Relaxed structures from a DFT study of interstitial H at the coherent twin boundary on (111) in BP (F-43m)

They can include metastable forms and reference structures, such as a clean host or a free molecule. Learned potentials proposed many of the starting structures, and made any amorphous part.

A guest at one site (B168HP168, charge +1), relaxed in r2SCAN:
337
Lattice="9.6231 -5.5559 0 0 11.1118 0 0 0 36.7155" pbc="T T T"
P 4.813 -2.773 1.934
P 8.02 -2.773 1.933
P 0.001 0.005 1.933
P 3.209 0.005 1.933
P 6.416 0.005 1.934
P 1.605 2.783 1.933
P 4.813 2.783 1.933
P 8.02 2.783 1.934
P 0.001 5.561 1.934
P 3.209 5.561 1.934
P 6.417 5.561 1.934
P 1.605 8.339 1.933
B 6.417 -3.699 2.588
B 1.605 -0.921 2.588
B 4.813 -0.921 2.588
B 8.02 -0.921 2.588
B 0.001 1.857 2.588
B 3.209 1.857 2.588
B 6.416 1.857 2.588
B 1.605 4.635 2.588
B 4.813 4.635 2.588
B 8.021 4.635 2.588
B 0.001 7.413 2.588
B 3.209 7.413 2.588
P 6.417 -3.697 4.551
P 1.605 -0.92 4.551
P 4.813 -0.919 4.551
P 8.02 -0.919 4.551
P 0.001 1.858 4.551
P 3.209 1.858 4.551
P 6.416 1.859 4.551
P 1.605 4.637 4.551
P 4.813 4.637 4.551
P 8.02 4.636 4.551
P 0.001 7.415 4.551
P 3.209 7.415 4.551
B 8.021 -4.623 5.206
B 3.209 -1.845 5.206
B 6.416 -1.845 5.206
B 1.605 0.933 5.206
B 4.812 0.933 5.206
B 8.02 0.933 5.206
B 0.001 3.711 5.204
B 3.209 3.711 5.204
B 6.417 3.711 5.206
B 1.605 6.489 5.205
B 4.813 6.489 5.206
B 0.001 9.267 5.206
P 8.02 -4.621 7.169
P 3.209 -1.845 7.168
P 6.416 -1.843 7.168
P 9.621 -1.841 7.166
P 1.605 0.933 7.168
P 4.813 0.935 7.169
P 8.02 0.935 7.167
P 3.212 3.715 7.166
P 6.417 3.712 7.168
P 1.605 6.491 7.166
P 4.814 6.491 7.167
P 0.001 9.267 7.168
B 4.813 -2.77 7.826
B 8.019 -2.769 7.825
B 0.001 0.007 7.825
B 3.209 0.007 7.825
B 6.417 0.008 7.826
B 1.605 2.789 7.814
B 4.814 2.787 7.825
B 8.021 2.786 7.826
B 0.001 5.567 7.823
B 3.209 5.567 7.823
B 6.417 5.564 7.825
B 1.605 8.342 7.825
P 9.614 -5.551 9.814
P 4.815 -2.769 9.812
P 8.018 -2.766 9.812
P 3.219 0.005 9.814
P 6.417 0.009 9.812
P 9.622 0.017 9.808
P 1.605 2.816 9.8
P 4.815 2.789 9.812
P 8.018 2.787 9.812
P 3.212 5.573 9.808
P 6.416 5.565 9.812
P 1.605 8.339 9.812
B 1.605 0.937 10.435
B 8.018 -4.619 10.475
B 3.205 -1.849 10.475
B 6.415 -1.841 10.478
B 9.617 -1.831 10.471
B 4.815 0.937 10.475
B 8.018 0.936 10.477
B 3.216 3.725 10.471
B 6.418 3.715 10.478
B 1.605 6.489 10.476
B 4.815 6.492 10.477
B 0.005 9.263 10.475
P 1.605 1.242 12.327
P 8.021 -4.619 12.432
P 6.413 -1.844 12.439
P 9.605 -1.795 12.431
P 4.812 0.937 12.432
P 8.006 0.928 12.439
P 6.42 3.712 12.439
P 9.59 3.667 12.436
P 3.228 3.761 12.431
P 1.605 6.487 12.438
P 4.827 6.484 12.439
P 3.243 9.223 12.436
B 6.42 -3.694 13.1
B 9.591 -3.636 13.091
B 4.81 -0.916 13.105
B 8.001 -0.908 13.103
B 9.612 1.827 13.106
B 3.242 1.92 13.091
B 6.414 1.861 13.1
B 1.605 4.647 13.1
B 4.832 4.648 13.103
B 8.023 4.64 13.105
B 3.221 7.383 13.106
H 1.605 0.058 13.2
B 1.605 9.882 13.202
P 4.815 -0.933 15.067
P 8.017 -0.932 15.067
P 6.415 1.846 15.064
P 9.617 1.834 15.073
P 0.01 1.851 15.061
P 3.2 1.851 15.061
P 1.605 4.63 15.065
P 4.816 4.624 15.067
P 8.018 4.623 15.067
P 3.217 7.39 15.073
P 6.418 7.402 15.064
P 1.605 10.118 15.136
B 8.021 -2.787 15.718
B 3.21 -0.013 15.713
B 6.416 -0.005 15.722
B 9.62 -0.013 15.725
B 1.605 2.778 15.72
B 4.813 2.769 15.718
B 8.018 2.771 15.722
B 3.213 5.543 15.725
B 6.417 5.551 15.722
B 4.815 8.327 15.722
B 0 11.099 15.713
B 1.605 8.278 15.758
P 8.022 -2.786 17.685
P 3.208 -0.007 17.685
P 6.417 -0.007 17.686
P 1.605 2.772 17.687
P 4.812 2.77 17.685
P 8.019 2.77 17.687
P 0 5.546 17.69
P 3.21 5.546 17.69
P 6.417 5.549 17.686
P 1.605 8.31 17.71
P 4.814 8.326 17.687
P 0.002 11.105 17.685
B 6.417 -1.859 18.338
B 1.605 0.919 18.337
B 4.813 0.918 18.338
B 8.02 0.918 18.34
B 0 3.695 18.34
B 3.21 3.695 18.34
B 6.416 3.696 18.338
B 4.813 6.474 18.34
B 8.02 6.474 18.338
B 0 9.25 18.34
B 3.21 9.25 18.34
B 1.605 6.462 18.352
P 6.417 -1.859 20.304
P 1.605 0.919 20.304
P 4.812 0.919 20.304
P 8.02 0.919 20.305
P 0.001 3.696 20.306
P 3.209 3.696 20.306
P 6.416 3.697 20.304
P 1.605 6.47 20.312
P 4.813 6.475 20.305
P 8.021 6.475 20.304
P 0 9.253 20.306
P 3.21 9.253 20.306
B 4.813 -0.933 20.957
B 8.02 -0.933 20.957
B 0.001 1.844 20.957
B 3.209 1.844 20.957
B 6.416 1.845 20.956
B 1.605 4.62 20.961
B 4.813 4.623 20.957
B 8.02 4.623 20.957
B 0.001 7.4 20.958
B 3.209 7.4 20.958
B 6.417 7.401 20.956
B 1.605 10.179 20.956
P 4.813 -0.932 22.921
P 8.02 -0.932 22.922
P 0.001 1.846 22.922
P 3.209 1.846 22.922
P 6.416 1.846 22.921
P 1.605 4.623 22.924
P 4.813 4.624 22.922
P 8.02 4.624 22.921
P 0.001 7.402 22.922
P 3.209 7.402 22.922
P 6.417 7.402 22.921
P 1.605 10.18 22.921
B 8.02 -2.783 23.574
B 3.209 -0.006 23.574
B 6.417 -0.005 23.574
B 1.605 2.771 23.575
B 4.812 2.772 23.574
B 8.02 2.773 23.574
B 0.001 5.55 23.574
B 3.209 5.55 23.574
B 6.416 5.551 23.574
B 1.605 8.328 23.574
B 4.813 8.328 23.574
B 0.001 11.106 23.574
P 8.021 -2.782 25.537
P 3.209 -0.004 25.537
P 6.417 -0.004 25.537
P 1.605 2.773 25.538
P 4.813 2.774 25.537
P 8.02 2.774 25.537
P 0.001 5.552 25.537
P 3.209 5.552 25.537
P 6.417 5.552 25.537
P 1.605 8.33 25.537
P 4.813 8.33 25.537
P 0.001 11.108 25.537
B 6.417 -1.856 26.191
B 1.605 0.922 26.191
B 4.813 0.922 26.191
B 8.02 0.922 26.191
B 0.001 3.7 26.191
B 3.209 3.7 26.191
B 6.416 3.7 26.191
B 1.605 6.478 26.191
B 4.813 6.478 26.191
B 8.02 6.478 26.191
B 0.001 9.256 26.191
B 3.209 9.256 26.191
P 6.416 -1.854 28.178
P 1.605 0.924 28.179
P 4.813 0.924 28.178
P 8.02 0.924 28.178
P 0.001 3.702 28.178
P 3.209 3.702 28.178
P 6.416 3.702 28.178
P 1.605 6.48 28.178
P 4.813 6.48 28.178
P 8.02 6.48 28.178
P 0.001 9.258 28.178
P 3.209 9.258 28.178
B 4.813 -2.78 28.837
B 8.02 -2.78 28.837
B 3.209 -0.002 28.837
B 6.417 -0.002 28.837
B 1.605 2.776 28.837
B 4.813 2.776 28.837
B 8.02 2.776 28.837
B 0.001 5.554 28.837
B 3.209 5.554 28.837
B 6.417 5.554 28.837
B 1.605 8.332 28.837
B 0.001 11.11 28.837
P 4.813 -2.778 30.798
P 8.02 -2.778 30.798
P 0.001 0 30.798
P 3.209 0 30.798
P 6.416 0 30.798
P 1.605 2.778 30.798
P 4.813 2.778 30.798
P 8.02 2.778 30.798
P 0.001 5.556 30.798
P 3.209 5.556 30.798
P 6.416 5.556 30.798
P 1.605 8.333 30.798
B 6.417 -3.704 31.451
B 1.605 -0.926 31.451
B 4.813 -0.926 31.451
B 8.02 -0.926 31.451
B 0.001 1.852 31.451
B 3.209 1.852 31.451
B 6.417 1.852 31.451
B 1.605 4.63 31.451
B 4.813 4.63 31.451
B 8.02 4.63 31.451
B 0.001 7.408 31.451
B 3.209 7.408 31.451
P 6.416 -3.703 33.414
P 1.605 -0.925 33.414
P 4.813 -0.925 33.414
P 8.02 -0.925 33.414
P 0.001 1.853 33.414
P 3.209 1.853 33.414
P 6.416 1.853 33.414
P 1.605 4.631 33.414
P 4.813 4.631 33.414
P 8.02 4.631 33.414
P 0.001 7.409 33.414
P 3.209 7.409 33.414
B 8.02 -4.628 34.068
B 3.209 -1.85 34.068
B 6.417 -1.85 34.068
B 1.605 0.928 34.068
B 4.813 0.928 34.068
B 8.02 0.928 34.068
B 0.001 3.706 34.068
B 3.209 3.706 34.068
B 6.417 3.706 34.068
B 1.605 6.484 34.068
B 4.813 6.484 34.068
B 0.001 9.262 34.068
P 8.02 -4.627 36.032
P 3.209 -1.849 36.032
P 6.417 -1.849 36.032
P 1.605 0.929 36.032
P 4.813 0.929 36.032
P 8.02 0.929 36.032
P 0.001 3.707 36.032
P 3.209 3.707 36.032
P 6.416 3.707 36.032
P 1.605 6.485 36.032
P 4.813 6.485 36.032
P 0.001 9.263 36.032
B 4.813 -2.774 36.686
B 8.021 -2.775 36.686
B 0.001 0.003 36.686
B 3.209 0.003 36.686
B 6.417 0.003 36.686
B 1.605 2.781 36.686
B 4.813 2.781 36.686
B 8.02 2.781 36.686
B 0.001 5.559 36.686
B 3.209 5.559 36.686
B 6.417 5.559 36.686
B 1.605 8.337 36.686

A guest at one site (B168HP168, charge +1), relaxed in r2SCAN:
337
Lattice="9.6231 -5.5559 0 0 11.1118 0 0 0 36.7155" pbc="T T T"
P 4.812 -2.779 1.928
P 8.019 -2.778 1.927
P 0.001 -0.001 1.928
P 3.209 -0.001 1.928
P 6.416 0 1.927
P 1.605 2.778 1.928
P 4.814 2.778 1.927
P 8.021 2.777 1.928
P 0 5.555 1.927
P 3.209 5.555 1.927
P 6.417 5.556 1.927
P 1.605 8.332 1.928
B 6.416 -3.704 2.582
B 4.813 -0.927 2.582
B 8.018 -0.925 2.58
B 0 1.852 2.58
B 3.21 1.852 2.58
B 6.417 1.852 2.582
B 1.605 4.63 2.581
B 4.815 4.63 2.58
B 8.02 4.629 2.582
B 0.001 7.406 2.582
B 3.209 7.406 2.582
B 1.605 10.184 2.58
P 6.415 -3.704 4.545
P 9.622 -3.704 4.541
P 4.813 -0.927 4.544
P 8.017 -0.925 4.542
P 3.211 1.852 4.541
P 6.418 1.852 4.545
P 1.605 4.631 4.542
P 4.816 4.631 4.542
P 8.02 4.629 4.544
P 0.001 7.405 4.545
P 3.209 7.405 4.545
P 1.605 10.182 4.541
B 8.018 -4.63 5.196
B 6.416 -1.852 5.202
B 9.62 -1.849 5.19
B 1.605 0.924 5.187
B 4.815 0.926 5.196
B 8.02 0.925 5.203
B 3.213 3.706 5.19
B 6.417 3.704 5.202
B 1.605 6.481 5.202
B 4.813 6.481 5.203
B 0.001 9.256 5.196
B 3.209 9.256 5.196
P 9.615 -1.845 7.147
P 1.605 0.924 7.142
P 3.218 3.711 7.147
P 6.416 -1.853 7.166
P 4.819 0.927 7.156
P 8.02 0.925 7.167
P 6.417 3.703 7.166
P 1.605 6.48 7.166
P 4.813 6.481 7.167
P 8.013 6.483 7.156
P 0 9.252 7.156
P 3.21 9.252 7.156
B 4.813 -2.78 7.825
B 8.021 -2.78 7.821
B 3.218 -0.006 7.792
B 6.417 -0.001 7.827
B 1.605 2.795 7.764
B 4.812 2.776 7.821
B 8.02 2.776 7.825
B 9.615 5.55 7.792
B 0 5.555 7.824
B 3.21 5.555 7.824
B 6.416 5.555 7.827
B 1.605 8.333 7.821
P 1.605 2.822 9.73
P 8.018 -2.779 9.811
P 3.242 -0.021 9.778
P 6.416 -0.002 9.818
P 4.815 2.777 9.811
P 8.019 2.773 9.815
P 9.591 5.535 9.778
P 0 5.552 9.816
P 3.21 5.552 9.816
P 6.417 5.554 9.818
P 1.605 8.327 9.811
P 4.814 8.329 9.815
B 1.605 0.917 10.169
B 8.022 -4.624 10.483
B 6.415 -1.854 10.481
B 4.811 0.932 10.483
B 8.02 0.922 10.483
B 0 3.692 10.474
B 3.21 3.692 10.474
B 6.418 3.702 10.481
B 1.605 6.476 10.48
B 4.813 6.478 10.483
B 0.005 9.252 10.477
B 3.205 9.252 10.477
H 1.607 1.378 11.367
P 3.22 -1.857 12.442
P 6.419 -1.857 12.444
P 8.02 0.921 12.445
P 0.01 3.701 12.448
P 3.2 3.701 12.448
P 6.414 3.699 12.444
P 9.613 3.699 12.442
P 1.605 6.48 12.443
P 4.813 6.477 12.445
P 4.813 0.917 12.452
P 8.02 6.473 12.451
P 1.605 0.921 12.772
B 4.816 -0.931 13.107
B 8.021 -0.932 13.103
B 6.416 1.849 13.106
B 1.605 4.63 13.108
B 4.812 4.624 13.103
B 8.017 4.625 13.107
B 0.001 7.404 13.103
B 3.208 7.404 13.103
B 6.417 7.405 13.106
B 1.605 10.144 13.118
B 9.591 -3.691 13.166
B 3.242 1.865 13.167
P 9.607 -3.695 15.126
P 4.815 -0.928 15.073
P 8.02 -0.925 15.072
P 3.226 1.861 15.126
P 6.419 1.851 15.073
P 1.605 4.631 15.075
P 4.813 4.631 15.072
P 8.018 4.628 15.073
P 0 7.406 15.07
P 3.21 7.406 15.07
P 6.414 7.407 15.073
P 1.605 10.181 15.103
B 8.004 -2.769 15.746
B 3.216 -0.003 15.741
B 6.417 0 15.727
B 1.605 2.785 15.746
B 4.829 2.787 15.746
B 8.022 2.777 15.728
B 0 5.555 15.727
B 3.209 5.555 15.727
B 6.416 5.556 15.727
B 9.617 5.553 15.741
B 1.605 8.322 15.731
B 4.811 8.333 15.728
P 4.812 -2.779 17.694
P 8.015 -2.774 17.705
P 3.211 -0.003 17.704
P 6.417 0 17.694
P 1.605 2.782 17.707
P 4.818 2.782 17.705
P 8.021 2.777 17.694
P 0 5.556 17.693
P 3.209 5.556 17.693
P 6.416 5.556 17.694
P 9.622 5.553 17.704
P 1.605 8.333 17.698
B 8.017 -4.629 18.35
B 1.605 0.926 18.35
B 4.815 0.927 18.35
B 8.02 0.926 18.346
B 1.605 6.48 18.346
B 4.812 6.482 18.346
B 0.001 9.257 18.35
B 3.209 9.257 18.35
B 6.412 -1.85 18.351
B 9.622 -1.849 18.351
B 3.211 3.707 18.351
B 6.421 3.706 18.351
P 8.019 -4.63 20.314
P 3.209 -1.853 20.314
P 6.415 -1.851 20.314
P 1.605 0.926 20.314
P 4.814 0.926 20.314
P 8.02 0.926 20.311
P 0 3.705 20.314
P 3.21 3.705 20.314
P 6.418 3.705 20.314
P 1.605 6.482 20.311
P 4.813 6.482 20.311
P 0.001 9.259 20.314
B 6.415 -3.703 20.964
B 1.605 -0.927 20.964
B 4.812 -0.926 20.966
B 8.019 -0.925 20.965
B 0 1.852 20.964
B 3.209 1.852 20.964
B 6.417 1.852 20.964
B 1.605 4.63 20.965
B 4.814 4.631 20.965
B 8.021 4.63 20.966
B 0.001 7.407 20.964
B 3.209 7.407 20.964
P 6.416 -3.704 22.928
P 1.605 -0.926 22.928
P 4.812 -0.926 22.928
P 8.02 -0.925 22.928
P 0.001 1.852 22.927
P 3.209 1.852 22.927
P 6.417 1.852 22.928
P 1.605 4.63 22.928
P 4.813 4.63 22.928
P 8.021 4.63 22.928
P 0.001 7.408 22.927
P 3.209 7.408 22.927
B 4.812 -2.778 23.579
B 8.02 -2.778 23.579
B 0.001 0 23.579
B 3.208 0 23.579
B 6.416 0 23.58
B 1.605 2.778 23.579
B 4.813 2.778 23.579
B 8.02 2.778 23.579
B 0.001 5.556 23.579
B 3.209 5.556 23.579
B 6.417 5.556 23.58
B 1.605 8.334 23.579
P 4.812 -2.778 25.541
P 8.02 -2.778 25.541
P 0.001 0 25.541
P 3.209 0 25.541
P 6.416 0 25.541
P 1.605 2.778 25.541
P 4.813 2.778 25.541
P 8.02 2.778 25.541
P 0.001 5.556 25.541
P 3.209 5.556 25.541
P 6.417 5.556 25.541
P 1.605 8.334 25.541
B 8.02 -4.63 26.194
B 3.209 -1.852 26.194
B 6.416 -1.852 26.194
B 1.605 0.926 26.195
B 4.812 0.926 26.194
B 8.02 0.926 26.195
B 0.001 3.704 26.194
B 3.209 3.704 26.194
B 6.416 3.704 26.194
B 1.605 6.482 26.194
B 4.813 6.482 26.195
B 0.001 9.26 26.194
P 8.02 -4.63 28.18
P 3.209 -1.852 28.18
P 6.416 -1.852 28.18
P 1.605 0.926 28.18
P 4.812 0.926 28.18
P 8.02 0.926 28.18
P 0.001 3.704 28.18
P 3.209 3.704 28.18
P 6.416 3.704 28.18
P 1.605 6.482 28.18
P 4.812 6.482 28.18
P 0.001 9.26 28.18
B 4.813 -2.778 28.838
B 8.02 -2.778 28.838
B 0.001 0 28.838
B 3.209 0 28.838
B 6.416 0 28.838
B 1.605 2.778 28.838
B 4.813 2.778 28.838
B 8.02 2.778 28.838
B 0.001 5.556 28.838
B 3.209 5.556 28.838
B 6.416 5.556 28.838
B 1.605 8.334 28.838
P 4.812 -2.778 30.798
P 8.02 -2.778 30.798
P 0.001 0 30.798
P 3.209 0 30.798
P 6.416 0 30.798
P 1.605 2.778 30.798
P 4.812 2.778 30.798
P 8.02 2.778 30.798
P 0.001 5.556 30.798
P 3.209 5.556 30.798
P 6.416 5.556 30.798
P 1.605 8.334 30.798
B 6.416 -3.704 31.45
B 1.605 -0.926 31.45
B 4.813 -0.926 31.45
B 8.02 -0.926 31.45
B 0.001 1.852 31.45
B 3.209 1.852 31.45
B 6.416 1.852 31.45
B 1.605 4.63 31.45
B 4.813 4.63 31.45
B 8.02 4.63 31.45
B 0.001 7.408 31.45
B 3.209 7.408 31.45
P 6.416 -3.704 33.412
P 1.605 -0.926 33.412
P 4.812 -0.926 33.412
P 8.02 -0.926 33.412
P 0.001 1.852 33.412
P 3.209 1.852 33.412
P 6.416 1.852 33.412
P 1.605 4.629 33.412
P 4.813 4.63 33.412
P 8.02 4.63 33.412
P 0.001 7.407 33.412
P 3.209 7.407 33.412
B 8.02 -4.63 34.065
B 3.209 -1.852 34.065
B 6.416 -1.852 34.065
B 1.605 0.926 34.066
B 4.812 0.926 34.065
B 8.02 0.926 34.065
B 0.001 3.704 34.065
B 3.209 3.704 34.065
B 6.417 3.704 34.065
B 1.605 6.481 34.065
B 4.813 6.482 34.065
B 0.001 9.259 34.065
P 8.02 -4.63 36.027
P 3.209 -1.853 36.028
P 6.416 -1.852 36.028
P 1.605 0.925 36.028
P 4.812 0.926 36.027
P 8.02 0.926 36.028
P 0.001 3.703 36.028
P 3.209 3.703 36.028
P 6.417 3.704 36.028
P 1.605 6.481 36.027
P 4.813 6.481 36.028
P 0.001 9.259 36.028
B 4.812 -2.778 36.681
B 8.02 -2.778 36.681
B 0.001 -0.001 36.681
B 3.209 -0.001 36.681
B 6.416 0 36.681
B 1.605 2.778 36.681
B 4.813 2.778 36.681
B 8.021 2.777 36.681
B 0.001 5.555 36.681
B 3.209 5.555 36.681
B 6.417 5.556 36.681
B 1.605 8.333 36.681
